Computed properties of Ba2Cu2HfSeS4 (C2/m)

This crystal was modelled from Ba2Cu2HfS5 (C2/m; itself a constructed crystal) by replacing 20% of the S by Se in an ordered pattern.

Method
Structure relaxed by r2SCAN in our DFT code. Also run on that structure: the hybrid HSE06 (VASP). Relaxed separately: PBEsol (our DFT code).

Computing times, on virtual CPUs of a shared Intel Xeon server
Method | k-points | One run
r2SCAN (our DFT code) | 6×6×6 | 1.7 min on 2 CPUs
PBEsol (our DFT code) | 6×6×6 | 2.3 min on 1 CPU
HSE06 (VASP) | 4×4×4 | not given
HISS (our DFT code) | 4×4×4 | 2.6 min on 2 CPUs
One run is the wall time to compute the 10-atom cell from scratch, at fixed geometry with those k-points, plus any analysis of its bands, orbitals and charges, which differs between methods. Semilocal runs correct the energies, forces and stresses of HISS (our DFT code) for a coarse k-mesh, and a single run's time leaves them out.

The formation energy's elemental references include the S8 molecule.

Structure
The crystal is monoclinic (C2/m). Its primitive cell in extended XYZ format, in Å:
10
Lattice="0 -3.96 0 -6.8473 1.98 0.0296 -2.8221 1.98 -8.4856" pbc="T T T"
Se -4.835 0 -4.228
S -2.042 -1.98 -6.056
S -7.627 1.98 -2.4
S -4.509 0 -8.011
S -5.16 0 -0.445
Cu -6.43 0 -2.377
Cu -3.24 0 -6.079
Ba -3.207 -1.98 -2.403
Ba -6.462 1.98 -6.053
Hf 0 0 0

Ba has 5 S at 3.13 to 3.40 and 2 Se at 3.15 Å.

Properties
Property | Method and value
Band gap (eV) | r2SCAN gives 0.29, HSE06 gives 0.88, PBEsol gives 0.00
Formation energy (eV/atom) | r2SCAN gives −1.635, PBEsol gives −1.453
Volume per atom (Å³) | r2SCAN gives 23.04, PBEsol gives 22.02
Bulk modulus (GPa) | PBEsol gives 58
Shear modulus (GPa) | PBEsol gives 30
Debye temperature from elasticity (K) | PBEsol gives 267

The hybrid HISS in our DFT code disagrees on the band gap, giving 1.21 eV.

Stability
At 0 K, r2SCAN finds no imaginary vibration at the zone centre. Its r2SCAN energy of mixing from Ba2Cu2HfS5 and Ba2Cu2HfSe5 in the C2/m structure is +12 meV/atom.